Relaxed structures from a DFT study of an N vacancy near the interface of Si3N4 on Si(001)

They can include metastable forms and reference structures, such as a clean host or a free molecule. Learned potentials proposed many of the starting structures, and made any amorphous part.

A periodic cell (H36N143Si326, charge -1), relaxed in HSE06:
505
Lattice="11.5491 11.5491 0 -11.5491 11.5491 0 0.5542 0.4135 28.1478" pbc="T T T"
Si -4.986 8.932 0.027
Si 6.552 8.934 0.028
N -4.685 15.073 0.039
N 6.87 15.071 0.036
N -0.138 4.991 0.087
N -4.993 10.62 0.123
N 6.549 10.623 0.121
N -0.134 16.55 0.111
H 0.083 5.969 0.22
H 0.093 17.525 0.258
N -7.51 15.488 0.46
N 4.048 15.488 0.47
N -7.392 11.764 0.568
N 4.156 11.764 0.575
Si -1.838 11.994 0.8
Si 9.707 11.993 0.807
Si -1.618 4.534 0.971
Si -1.828 8.462 0.961
Si -1.624 16.093 0.981
Si -1.842 20.011 0.971
Si 2.483 3.459 1.135
Si 2.493 15.01 1.146
Si -9 11.518 1.234
Si 2.549 11.517 1.24
Si -5.911 15.348 1.213
Si 5.649 15.347 1.216
Si 2.821 7.724 1.355
Si -5.905 11.403 1.406
Si 5.645 11.404 1.411
Si 2.824 19.272 1.352
Si -6.33 7.83 1.557
Si 5.214 7.831 1.561
Si -1.584 2.36 2.221
Si -1.585 13.91 2.22
Si 2.127 5.658 2.349
Si -1.771 6.377 2.365
Si 2.131 17.209 2.352
Si -1.778 17.931 2.375
Si -5.656 5.805 2.514
Si -1.914 10.198 2.482
Si 9.628 10.199 2.489
Si -5.662 17.354 2.514
Si -9.381 9.642 2.586
Si 2.168 9.642 2.59
Si -5.561 13.462 2.574
Si 5.993 13.462 2.578
Si -9.279 13.357 2.701
Si 2.272 13.356 2.708
Si -5.83 9.678 2.934
Si 5.72 9.678 2.937
Si 0.186 6.058 3.702
Si -3.517 13.714 3.726
Si 8.034 13.715 3.729
Si 0.187 17.609 3.704
Si 0.205 2.155 3.788
Si -3.667 6.055 3.772
Si 0.1 9.889 3.773
Si 0.203 13.705 3.789
Si -3.673 17.602 3.777
Si 0.1 21.438 3.771
Si 3.968 5.776 3.89
Si 3.972 17.326 3.891
Si -3.722 9.855 3.956
Si 7.825 9.855 3.964
Si -7.403 13.487 4.058
Si 4.149 13.485 4.061
Si -7.705 9.744 4.227
Si 3.845 9.743 4.23
Si -3.62 4.086 5.122
Si 0.182 4.116 5.115
Si 0.167 7.932 5.144
Si -3.62 15.633 5.123
Si 0.182 15.666 5.116
Si 0.169 19.482 5.146
Si 0.167 0.234 5.196
Si -3.694 7.893 5.244
Si 7.855 7.891 5.248
Si -3.656 11.827 5.229
Si 0.164 11.783 5.197
Si 7.895 11.828 5.233
Si 3.953 7.706 5.322
Si -7.5 15.484 5.308
Si 4.048 15.485 5.308
Si 3.952 19.257 5.321
Si -7.544 11.682 5.498
Si 4.008 11.681 5.502
Si -1.722 4.071 6.523
Si -1.721 15.62 6.524
Si 2.064 4.044 6.568
Si -5.618 7.852 6.603
Si -1.74 7.871 6.558
Si 2.023 7.859 6.614
Si 5.932 7.85 6.605
Si -1.741 11.742 6.603
Si 9.813 11.744 6.604
Si -5.528 15.594 6.569
Si 2.063 15.596 6.57
Si 6.019 15.595 6.568
Si -1.737 19.42 6.56
Si 2.024 19.41 6.618
Si -5.538 11.75 6.689
Si -9.536 11.765 6.692
Si 2.013 11.768 6.691
Si 6.015 11.75 6.692
Si -1.737 2.165 7.924
Si -1.741 5.964 7.945
Si -1.739 13.713 7.923
Si -1.735 17.512 7.947
Si 2.038 2.168 7.992
Si -5.586 5.949 7.968
Si 2.055 5.947 7.965
Si 5.973 5.948 7.971
Si -9.481 9.783 7.981
Si -5.582 9.772 7.978
Si -1.746 9.784 7.954
Si 2.067 9.784 7.974
Si 5.976 9.771 7.979
Si 9.813 9.786 7.954
Si -5.574 13.71 7.988
Si 2.038 13.719 7.992
Si 5.978 13.712 7.988
Si 2.054 17.499 7.97
Si 0.161 5.949 9.342
Si -3.668 5.972 9.322
Si 4.011 5.975 9.292
Si -7.532 9.795 9.315
Si -3.671 9.763 9.341
Si 4.02 9.795 9.303
Si 7.894 9.765 9.339
Si -7.543 13.719 9.303
Si -3.641 13.718 9.323
Si 4.008 13.725 9.301
Si 7.91 13.721 9.324
Si -3.656 17.52 9.328
Si 4.006 17.531 9.301
Si 0.137 2.168 9.357
Si 0.166 9.766 9.35
Si 0.135 13.719 9.353
Si 0.163 17.507 9.351
Si 0.17 21.316 9.361
Si 0.171 0.196 10.639
Si 0.164 11.744 10.628
Si -7.536 11.754 10.609
Si -3.666 11.753 10.611
Si 4.017 11.754 10.596
Si 7.897 11.755 10.61
Si -3.673 4.089 10.723
Si 0.165 4.08 10.749
Si 3.995 4.088 10.687
Si 0.174 7.841 10.745
Si -3.695 7.851 10.745
Si 4.021 7.872 10.697
Si 7.895 7.857 10.746
Si -3.672 15.631 10.725
Si 0.165 15.631 10.748
Si 3.997 15.641 10.691
Si 4.006 19.424 10.718
Si 0.184 19.396 10.765
Si -5.604 11.792 11.937
Si 5.951 11.796 11.921
Si -1.754 11.696 11.968
Si 9.803 11.698 11.979
Si -9.446 11.778 11.977
Si 2.102 11.778 11.955
Si -1.756 4.096 12.096
Si 2.109 4.097 12.104
Si -1.765 7.817 12.097
Si -5.644 7.867 12.122
Si 2.12 7.855 12.113
Si 5.937 7.869 12.085
Si -5.64 15.644 12.051
Si -1.753 15.647 12.098
Si 2.108 15.656 12.104
Si 5.912 15.659 12.055
Si -1.737 19.38 12.138
Si 2.116 19.424 12.153
Si -5.602 9.907 13.314
Si 2.075 9.88 13.325
Si 5.99 9.901 13.282
Si -1.747 13.632 13.269
Si 9.812 13.634 13.277
Si -5.687 13.688 13.337
Si 5.885 13.694 13.318
Si 2.148 2.126 13.374
Si -1.763 9.783 13.356
Si 9.826 9.809 13.4
Si 2.143 13.675 13.354
Si 2.08 21.449 13.379
Si 5.904 5.955 13.524
Si -1.76 5.957 13.577
Si 2.143 5.963 13.59
Si -1.739 17.496 13.602
Si 2.138 17.508 13.612
Si 5.873 17.491 13.571
Si -3.7 13.589 14.529
Si 7.857 13.581 14.533
Si 0.177 2.062 14.612
Si -7.516 10.112 14.647
Si 4.049 10.051 14.562
Si 0.175 13.596 14.594
Si -3.696 9.765 14.684
Si 0.155 9.805 14.705
Si 7.873 9.776 14.695
Si -7.536 13.746 14.835
Si 4.025 13.767 14.79
Si 0.18 21.417 14.796
Si -3.741 5.871 14.92
Si -3.734 17.417 14.913
Si 0.196 5.969 14.954
Si 0.217 17.511 15.002
Si 4.065 5.979 15.059
Si 4.018 17.514 15.129
Si -3.735 11.745 15.929
Si 4.123 8.247 15.954
Si -7.456 8.268 15.994
Si 0.08 11.745 16.015
Si 7.851 11.751 15.957
Si 0.199 3.86 16.072
Si 7.774 7.888 16.14
Si 11.639 11.833 16.127
Si 4.004 11.851 16.118
Si -3.675 15.309 16.077
Si 7.87 15.306 16.069
Si 0.176 15.361 16.1
Si -3.788 7.89 16.151
Si 0.285 8.003 16.228
Si -7.685 11.889 16.277
Si 0.304 19.57 16.271
Si -7.517 15.48 16.496
Si 4 15.377 16.572
H -1.937 9.819 17.128
H 9.597 9.807 17.166
Si -1.734 3.178 17.256
Si -1.807 8.328 17.295
Si -1.883 12.238 17.275
Si -1.745 14.711 17.279
Si -1.805 19.862 17.305
Si 2.357 8.681 17.379
Si -5.582 11.73 17.375
Si 6.012 11.716 17.386
Si 1.985 11.791 17.385
Si 9.672 12.26 17.351
Si 2.357 20.31 17.448
Si 5.903 8.546 17.452
Si -5.658 8.555 17.471
Si 1.932 3.363 17.579
Si -5.382 14.796 17.632
Si 6.175 14.776 17.643
Si -9.77 12.031 17.75
Si 1.818 14.858 17.727
N 6.069 10.145 18.167
N -5.47 10.159 18.165
N 2.118 10.249 18.239
N -9.473 10.289 18.316
N -5.28 13.127 18.442
N 2.775 7.431 18.527
N 6.267 13.112 18.456
N 1.632 13.189 18.468
N 2.775 19.002 18.553
N 5.649 7.385 18.72
N -1.749 4.014 18.835
H -5.167 6.706 18.823
H 6.383 6.689 18.797
N -5.902 7.402 18.752
N 1.364 4.489 18.929
H 0.043 7.197 18.868
H -4.713 10.133 18.856
H 6.812 10.102 18.875
N -1.733 15.539 18.875
N -4.886 15.888 18.95
N 6.661 15.887 18.943
N 1.349 16.06 18.943
H 0.042 18.699 18.872
N 4.035 5.099 19.429
Si 4.182 6.83 19.393
N -0.397 9.883 19.415
Si -1.604 11.141 19.381
N 4.03 16.653 19.433
Si 4.173 18.394 19.414
Si 1.364 7.324 19.518
Si 9.857 11.102 19.483
Si 1.355 18.869 19.53
N -0.466 21.399 19.481
Si -1.696 8.7 19.605
Si -1.755 20.21 19.616
Si -3.305 4.064 19.659
Si -0.196 4.163 19.694
Si -3.314 15.604 19.673
Si 1.262 10.146 19.772
Si -0.207 15.785 19.761
Si 1.208 21.687 19.824
Si 0.795 12.908 20.033
Si 0.56 1.092 20.115
N 8.664 9.975 20.08
N -2.766 10.055 20.118
Si 2.479 4.891 20.231
N -0.861 12.406 20.204
Si -5.13 13.239 20.2
Si 6.418 13.248 20.212
Si -6.169 15.845 20.187
Si 5.384 15.857 20.186
Si 2.486 16.437 20.259
H -1.482 13.184 20.389
N 0.404 2.754 20.534
N 1.646 8.727 20.529
N 10.473 12.197 20.591
N -3.714 14.155 20.607
N 7.825 14.178 20.61
N 1.595 20.247 20.561
N -6.433 14.249 20.707
N 5.115 14.263 20.71
N 0.516 14.46 20.655
N 1.754 6.33 20.8
N 1.61 11.531 20.791
N 1.743 17.861 20.81
H -7.57 10.209 20.921
H 4.009 10.242 20.882
H 9.893 12.987 20.853
N -2.203 7.741 20.98
H -5.38 8.686 21.005
N -10.013 11.441 20.967
N -2.262 19.269 21.004
N -3.126 5.044 21.077
H 6.098 8.65 21.075
N -3.148 16.572 21.096
N -0.557 4.986 21.22
N 4.162 7.164 21.171
N 4.143 18.716 21.191
N -0.594 16.591 21.276
Si 2.584 7.717 21.512
N -5.543 12.101 21.492
N 5.999 12.114 21.502
Si 2.557 19.255 21.535
H -5.018 5.805 21.594
Si -3.166 9.198 21.59
Si 8.329 9.17 21.6
H -5.028 17.329 21.61
Si -1.896 6.115 21.665
N -4.893 9.217 21.724
N -5.766 16.642 21.666
N 5.796 16.663 21.658
Si -1.949 17.672 21.697
N 3.086 4.355 21.785
N 6.605 9.2 21.766
N 3.107 15.919 21.81
N -7.539 10.38 21.925
N 3.997 10.402 21.889
Si -0.293 3.4 21.965
Si -0.293 15.014 22.041
Si -3.234 15.111 21.991
Si 8.307 15.14 21.986
Si 4.278 5.687 22.191
Si 2.66 11.475 22.22
Si -6.649 13.321 22.151
Si 4.895 13.342 22.156
Si 4.293 17.251 22.205
Si -5.824 10.563 22.285
Si 5.707 10.575 22.295
Si -8.885 11.439 22.294
N -1.772 2.763 22.376
N -8.353 13.093 22.369
N 3.181 13.123 22.359
N -1.753 14.291 22.376
H 0.058 8.726 22.465
H 0.048 20.25 22.453
Si 2.52 3.077 22.805
H 11.027 11.52 22.811
H -0.522 11.568 22.809
Si 2.515 14.654 22.829
N -0.227 7.943 23.038
N 2.42 8.077 23.1
N -0.237 19.493 23.06
N 2.412 19.618 23.128
N 0.831 2.993 23.156
N -2.561 9.52 23.226
N 8.964 9.517 23.226
N 0.833 14.586 23.215
N -2.234 6.391 23.405
N -2.259 17.946 23.428
N -3.535 15.333 23.704
N 8 15.345 23.699
Si -1.715 8.062 23.817
N 2.098 10.84 23.795
N -0.653 11.519 23.817
N 10.899 11.491 23.823
N -6.095 13.559 23.814
N 5.447 13.569 23.818
Si -1.73 19.617 23.826
N 4.218 5.927 23.9
Si 1.122 7.417 23.923
N -9.42 10.824 23.876
N -3.314 12.474 23.868
N 8.23 12.478 23.868
Si -2.426 13.942 23.903
Si 9.109 13.95 23.895
N 4.234 17.479 23.915
Si 1.108 18.965 23.947
N -5.474 10.799 24.001
N 6.058 10.816 24.006
N 1.375 5.776 24.077
N 1.376 17.325 24.105
H 4.43 7.923 24.241
Si -2.311 11.06 24.18
Si 9.235 11.059 24.178
Si 2.669 9.25 24.298
H 4.443 19.456 24.254
Si 2.675 20.776 24.342
N 3.077 3.501 24.354
Si -4.95 12.41 24.445
Si 6.595 12.419 24.448
N 3.087 15.062 24.376
Si -3.139 5.308 24.468
H 0.606 5.258 24.486
H 0.618 16.805 24.535
Si -3.152 16.851 24.479
Si 2.834 5.176 24.729
N -7.241 8.801 24.714
N 4.299 8.824 24.689
Si 2.844 16.737 24.747
Si 0.453 2.731 24.797
Si 0.807 11.537 24.77
Si 0.453 14.29 24.84
Si 0.8 23.069 24.79
N -4.49 6.277 24.887
N -4.506 17.817 24.888
N -1.253 2.507 25.046
Si 5.489 5.621 25.005
Si 5.507 17.17 25.015
N -1.253 14.059 25.068
Si -7.085 14.318 25.054
Si 4.471 14.326 25.068
N 1.409 8.432 25.309
Si -5.979 9.754 25.286
Si 5.561 9.762 25.285
N 1.402 19.966 25.343
N 1.291 1.476 25.528
N -1.441 8.387 25.544
N 1.303 13.027 25.536
N -1.453 19.936 25.553
N -6.324 15.669 25.776
N 5.24 15.671 25.79
N 0.417 4.07 25.868
N -2.734 10.818 25.856
N 8.802 10.818 25.855
N 0.408 15.624 25.91
N -2.42 4.866 26.006
N -2.431 16.418 26.016
N 0.353 10.708 26.143
Si -1.22 3.708 26.231
Si 0.12 9.033 26.247
N -4.966 12.537 26.188
N 6.581 12.544 26.192
N 0.331 22.254 26.164
N -4.555 8.82 26.284
N 6.98 8.819 26.282
N -7.622 13.256 26.305
N 3.933 13.261 26.315
Si -1.233 15.261 26.254
Si 0.108 20.577 26.266
Si -4.765 7.053 26.44
Si 6.767 7.051 26.437
Si -2.72 9.207 26.35
Si 8.817 9.209 26.353
N 2.816 5.317 26.471
N -6.778 10.557 26.53
N 4.762 10.561 26.531
N 2.825 16.873 26.491
N 5.19 6.498 26.553
N 5.21 18.046 26.564
Si -9.241 13.25 26.931
Si 2.317 13.255 26.942
H -7.501 10.021 26.986
H 4.039 10.025 26.988
Si -3.544 11.918 27.033
Si 8.004 11.92 27.032
Si -6.506 12.165 26.996
Si 5.046 12.166 27.003
Si 1.423 4.55 27.139
Si 4.439 5.043 27.057
Si 4.452 16.595 27.069
Si 1.43 16.109 27.165
H -1.261 3.233 27.617
H -1.289 14.785 27.637
Si -2.955 5.064 27.672
N -3.745 6.566 27.689
Si -2.964 16.621 27.68
N -3.765 18.118 27.69
Si 0.451 11.067 27.821
Si 0.445 22.612 27.837
N 2.069 3.168 27.929
N -2.515 12.857 27.904
N 9.035 12.856 27.905
N 2.077 14.72 27.942
N 0.053 9.245 28.016
N -9.516 11.876 27.998
N 2.037 11.878 28.001
N 0.046 20.787 28.035
H -3.151 7.298 28.066
H 2.997 8.325 28.073
N -2.702 8.983 28.059
N 8.835 8.984 28.062
H -3.797 14.519 28.13
H 7.758 14.516 28.131
H -3.173 18.853 28.064
H 3 19.871 28.07
